Relaxed surfaces of Ga2GeI8 (C2/m)

Miller indices refer to the conventional cell with roughly a = 15.3 Å, b = 10.4 Å, c = 7.0 Å, beta = 92.9°. A slab's termination, or an adsorbate's site, needn't be the most stable one. Unless it was free, the lattice is the bulk crystal's, which may come from another functional.

A (010) slab (6 Ga, 3 Ge and 24 I atoms), relaxed in r2SCAN+rVV10:
33
Lattice="6.8724 0 0 0.4654 14.6704 0 0 0 27.0363" pbc="T T F"
I 1.756 1.308 7.046
I 5.581 13.362 7.046
Ge 0 0 9.114
Ga 2.681 2.585 9.11
I 5.255 2.583 9.072
I 1.933 4.977 9.115
I 5.404 9.694 9.115
I 2.083 12.087 9.072
Ga 4.657 12.085 9.11
I 1.75 1.251 11.144
I 5.588 13.419 11.144
I 5.345 6.066 11.474
I 1.992 8.605 11.474
I 5.152 2.365 13.518
I 1.839 4.752 13.518
Ga 4.412 4.772 13.518
Ge 0.233 7.335 13.518
Ga 2.926 9.898 13.518
I 5.498 9.918 13.518
I 2.186 12.306 13.518
I 5.345 6.066 15.562
I 1.992 8.605 15.562
I 1.75 1.251 15.892
I 5.588 13.419 15.892
Ge 0 0 17.922
Ga 2.681 2.585 17.926
I 1.933 4.977 17.921
I 5.404 9.694 17.921
Ga 4.657 12.085 17.926
I 5.255 2.583 17.964
I 2.083 12.087 17.964
I 1.756 1.308 19.99
I 5.581 13.362 19.99
